Relaxed crystal structures

Cs2Mg8Te9 (Pm-3m), relaxed in r2SCAN+rVV10:
{"group": "Pm-3m", "cell": {"a": 12.637}, "sites": [["Cs", "6e", 0.29, 0, 0], ["Mg", "24m", 0.1344, 0.3672, 0.3672], ["Te", "1a", 0, 0, 0], ["Te", "6f", 0.2577, 0.5, 0.5], ["Te", "8g", 0.2291, 0.2291, 0.2291], ["Te", "12h", 0.2457, 0.5, 0]]}

Tl2Mg8Te9 (Pm-3m), relaxed in r2SCAN+rVV10:
{"group": "Pm-3m", "cell": {"a": 12.315}, "sites": [["Tl", "6e", 0.2679, 0, 0], ["Mg", "24m", 0.1328, 0.3635, 0.3635], ["Te", "1a", 0, 0, 0], ["Te", "6f", 0.2599, 0.5, 0.5], ["Te", "8g", 0.2167, 0.2167, 0.2167], ["Te", "12h", 0.2363, 0.5, 0]]}

Cs4Mg7In2Sn2Sb12 (P23), relaxed in r2SCAN+rVV10:
{"group": "P23", "cell": {"a": 12.312}, "sites": [["Cs", "1a", 0, 0, 0], ["Cs", "1b", 0.5, 0.5, 0.5], ["Cs", "6h", 0.2463, 0.5, 0], ["Mg", "6g", 0.2458, 0, 0.5], ["Mg", "4e", 0.1754, 0.1754, 0.1754], ["Mg", "4e", 0.678, 0.678, 0.678], ["In", "4e", 0.808, 0.808, 0.808], ["Sn", "4e", 0.308, 0.308, 0.308], ["Sb", "12j", -0.0016, 0.3078, 0.1152], ["Sb", "12j", 0.4978, 0.6154, 0.8068]]}

Cs4Mg7Ge6Sb10 (R3c), relaxed in r2SCAN+rVV10:
{"group": "R3c", "cell": {"a": 16.848, "c": 20.688}, "sites": [["Cs", "6a", 0, 0, 0], ["Cs", "18b", 0.0012, 0.2492, 0.2512], ["Mg", "18b", -0.0003, 0.7533, 0.2572], ["Mg", "6a", 0, 0, 0.1844], ["Mg", "18b", 0.2409, 0.1185, 0.9351], ["Ge", "18b", 0.7481, 0.8737, 0.0603], ["Ge", "18b", 0.1399, 0.9749, 0.8594], ["Sb", "6a", 0, 0, 0.8206], ["Sb", "18b", 0.8519, 0.0186, 0.1378], ["Sb", "18b", 0.9418, 0.1816, 0.0643], ["Sb", "18b", 0.0703, 0.8287, 0.9363]]}

Cs4Mg7Sb14 (P23), relaxed in r2SCAN+rVV10:
{"group": "P23", "cell": {"a": 12.046}, "sites": [["Cs", "1a", 0, 0, 0], ["Cs", "1b", 0.5, 0.5, 0.5], ["Cs", "6h", 0.2528, 0.5, 0], ["Mg", "6g", 0.2421, 0, 0.5], ["Mg", "4e", 0.3196, 0.3196, 0.3196], ["Mg", "4e", 0.6799, 0.6799, 0.6799], ["Sb", "4e", 0.8173, 0.8173, 0.8173], ["Sb", "12j", 0.0178, 0.2967, 0.1154], ["Sb", "12j", 0.4987, 0.6181, 0.8126]]}

Mg2CuAgSb2 (I-4c2), relaxed in r2SCAN+rVV10:
{"group": "I-4c2", "cell": {"a": 8.978, "c": 12.325}, "sites": [["Mg", "16i", -0.0259, 0.2768, 0.1162], ["Ag", "4a", 0, 0, 0.25], ["Ag", "4b", 0, 0, 0], ["Cu", "8e", 0.2215, 0.2215, 0.25], ["Sb", "16i", 0.2324, 0.4748, 0.1232]]}

Mg4Ag3AuSb4 (I-4c2), relaxed in r2SCAN+rVV10:
{"group": "I-4c2", "cell": {"a": 8.927, "c": 13.282}, "sites": [["Mg", "16i", -0.0053, 0.2665, 0.1068], ["Ag", "4a", 0, 0, 0.25], ["Au", "4b", 0, 0, 0], ["Ag", "8e", 0.244, 0.244, 0.25], ["Sb", "16i", 0.231, 0.4953, 0.1181]]}

Mg4CuAg3Sb4 (I-4c2), relaxed in r2SCAN+rVV10:
{"group": "I-4c2", "cell": {"a": 9.129, "c": 12.427}, "sites": [["Mg", "16i", -0.0325, 0.2818, 0.114], ["Cu", "4a", 0, 0, 0.25], ["Ag", "4b", 0, 0, 0], ["Ag", "8e", 0.2097, 0.2097, 0.25], ["Sb", "16i", 0.2388, 0.4665, 0.1193]]}

Mg8CuAg7Sb8 (C2), relaxed in r2SCAN+rVV10:
{"group": "C2", "cell": {"a": 12.57, "b": 12.98, "c": 8.97, "beta": 134.52}, "sites": [["Mg", "4c", 0.7149, 0.1263, 0.7066], ["Mg", "4c", 0.0081, 0.8759, 0.3017], ["Mg", "4c", 0.7645, 0.159, 0.2605], ["Mg", "4c", 0.5035, 0.8486, 0.7486], ["Cu", "2a", 0, 0.22, 0], ["Ag", "2a", 0, 0.0045, 0], ["Ag", "2a", 0, 0.5101, 0], ["Ag", "2a", 0, 0.7846, 0], ["Ag", "4c", 0.7409, 0.0025, 0.0032], ["Ag", "4c", 0.7281, 0.0028, 0.4529], ["Sb", "4c", 0.7571, 0.3512, 0.763], ["Sb", "4c", 0.9939, 0.6508, 0.2494], ["Sb", "4c", 0.9943, 0.1247, 0.7225], ["Sb", "4c", 0.2829, 0.8834, 0.2886]]}

Mg8CuAg7Sb8 (F-43m), relaxed in r2SCAN+rVV10:
{"group": "F-43m", "cell": {"a": 12.892}, "sites": [["Cu", "4a", 0, 0, 0], ["Ag", "4b", 0.5, 0.5, 0.5], ["Ag", "24g", 0.0007, 0.25, 0.25], ["Sb", "16e", 0.1204, 0.1204, 0.1204], ["Sb", "16e", 0.6249, 0.6249, 0.6249], ["Mg", "16e", 0.877, 0.877, 0.877], ["Mg", "16e", 0.3754, 0.3754, 0.3754]]}
